Relaxed structures: GaAs0.125Sb0.875/Al0.0625Ga0.9375As0.4375Sb0.5625 on GaAs0.4375Sb0.5625(001)

Each layer is strained to the substrate's lattice, and an alloy is one quasirandom cell.

Bulk GaAs0.125Sb0.875, strained in its (001) plane (GaAs0.125Sb0.875), relaxed in r2SCAN+rVV10:
{"group": "C2", "cell": {"a": 11.818, "b": 11.818, "c": 12.357, "beta": 90.0}, "sites": [["As", "4c", 0.1224, 0.1252, 0.1227], ["Ga", "2a", 0, 0.2399, 0], ["Ga", "2a", 0, 0.75, 0], ["Ga", "2b", 0, 0.2499, 0.5], ["Ga", "2b", 0, 0.7517, 0.5], ["Ga", "4c", 0.0008, 0.4989, 0.2482], ["Ga", "4c", 0.0053, 0.0055, 0.2428], ["Ga", "4c", 0.2431, 0.2451, 0.2412], ["Ga", "4c", 0.2438, 0.0056, 0.007], ["Ga", "4c", 0.2492, 0.9991, 0.5019], ["Ga", "4c", 0.2499, 0.7502, 0.2503], ["Sb", "4c", 0.123, 0.1248, 0.6272], ["Sb", "4c", 0.1246, 0.8773, 0.3729], ["Sb", "4c", 0.1252, 0.3727, 0.3729], ["Sb", "4c", 0.1253, 0.3733, 0.8768], ["Sb", "4c", 0.1254, 0.8768, 0.8773], ["Sb", "4c", 0.1271, 0.6251, 0.6272], ["Sb", "4c", 0.1273, 0.6247, 0.1229]]}

Bulk Al0.0625Ga0.9375As0.4375Sb0.5625, strained in its (001) plane (1 Al, 7 As, 15 Ga and 9 Sb atoms), relaxed in r2SCAN+rVV10:
32
Lattice="8.3566 0 0 0 8.3566 0 0 0 11.8161" pbc="T T T"
Ga 4.172 4.31 0.625
Ga 8.355 4.173 0.737
Ga 4.097 8.264 0.76
Ga 0.106 8.346 0.876
Sb 2.124 4.205 2.256
Sb 6.228 4.213 2.262
As 2.138 8.317 2.273
Sb 6.243 8.33 2.267
Al 2.21 1.97 3.697
Ga 6.146 2.077 3.779
Ga 2.098 6.361 3.788
Ga 6.265 6.29 3.87
As 4.157 2.034 5.209
Sb 0.008 2.063 5.191
As 0.017 6.331 5.194
As 4.165 6.301 5.198
Ga 4.16 4.175 6.485
Ga 0.014 4.306 6.569
Ga 4.177 8.334 6.651
Ga 8.351 8.268 6.731
Sb 2.116 4.205 8.084
Sb 6.238 4.206 8.079
As 2.113 8.315 8.066
As 6.237 8.314 8.071
Ga 2.092 1.978 9.469
Ga 6.266 1.967 9.492
Ga 2.188 6.365 9.577
Ga 6.161 6.378 9.596
Sb 4.163 2.056 11.049
As 4.16 6.339 11.044
Sb 0.017 2.027 11.053
Sb 0.01 6.314 11.059

A superlattice of the two layers (2 Al, 15 As, 46 Ga and 33 Sb atoms), relaxed in r2SCAN:
96
Lattice="8.3566 0 0 0 8.3566 0 0 0 36.264" pbc="T T T"
Ga 4.142 4.186 0.685
Ga 0.029 4.242 0.78
Ga 4.094 8.345 0.799
Ga 0.093 8.314 0.889
As 2.126 0.011 2.318
Sb 6.24 0.003 2.324
Sb 2.121 4.175 2.328
Sb 6.231 4.168 2.275
Ga 2.176 1.997 3.831
Ga 6.245 6.253 3.84
Ga 2.116 6.37 3.765
Ga 6.165 2.093 3.9
Sb 0.018 6.279 5.346
Sb 0.007 2.073 5.351
As 4.157 2.07 5.353
Sb 4.162 6.275 5.384
Ga 4.16 4.072 6.837
Ga 4.178 0.095 6.853
Ga 0.018 4.174 6.907
Ga 8.35 8.356 6.929
Sb 2.104 0.016 8.461
Sb 6.247 0.018 8.461
Sb 2.106 4.159 8.462
Sb 6.253 4.158 8.456
Ga 2.09 2.091 10.041
Ga 2.102 6.264 10.02
Ga 6.254 6.28 10.03
Ga 6.268 2.075 10.058
Sb 0.012 2.075 11.609
Sb 4.169 2.076 11.618
Sb 0.01 6.283 11.619
Sb 4.169 6.286 11.614
Ga 0.095 0.024 13.235
Ga 4.091 0.002 13.224
Ga 4.197 4.184 13.151
Ga 8.344 4.158 13.168
As 2.104 0.031 14.698
Sb 6.261 0.024 14.714
Sb 2.104 4.164 14.695
Sb 6.259 4.153 14.763
Ga 2.078 6.369 16.118
Ga 2.182 2.008 16.226
Ga 6.293 6.294 16.26
Ga 6.163 2.056 16.366
Sb 4.14 6.299 17.715
As 4.128 2.05 17.778
Sb 0.04 2.052 17.777
Sb 0.054 6.305 17.787
Ga 4.144 4.11 19.175
Ga 4.091 0.057 19.276
Ga 0.033 4.17 19.298
Ga 0.116 0.011 19.405
As 2.142 0.003 20.817
Sb 6.243 0.009 20.793
Sb 2.129 4.174 20.844
Sb 6.23 4.178 20.791
Al 2.192 1.965 22.299
Ga 2.121 6.375 22.32
Ga 6.171 2.077 22.356
Ga 6.246 6.291 22.376
As 0.012 6.334 23.719
As 4.166 2.035 23.774
Sb 0.006 2.06 23.795
As 4.172 6.308 23.751
Ga 4.163 4.182 25.049
Ga 0.01 4.322 25.137
Ga 4.183 8.335 25.219
Ga 8.347 8.252 25.305
As 2.115 8.311 26.642
Sb 2.116 4.214 26.654
Sb 6.237 4.213 26.656
As 6.236 8.31 26.651
Ga 2.09 1.982 28.047
Ga 6.265 1.967 28.072
Ga 2.188 6.366 28.162
Ga 6.159 6.38 28.182
Sb 0.013 2.023 29.641
Sb 4.165 2.052 29.639
Sb 0.006 6.318 29.649
As 4.162 6.341 29.632
Ga 4.185 4.314 31.031
Ga 8.339 4.172 31.14
Ga 4.097 8.256 31.18
Ga 0.101 8.346 31.296
Sb 2.121 4.209 32.636
Sb 6.226 4.223 32.697
As 2.135 8.306 32.694
Sb 6.241 8.32 32.706
Al 2.217 1.987 34.079
Ga 6.127 2.078 34.208
Ga 2.085 6.333 34.207
Ga 6.277 6.291 34.342
Sb 0.026 2.067 35.572
As 4.125 2.056 35.633
As 4.138 6.297 35.633
As 0.044 6.307 35.682
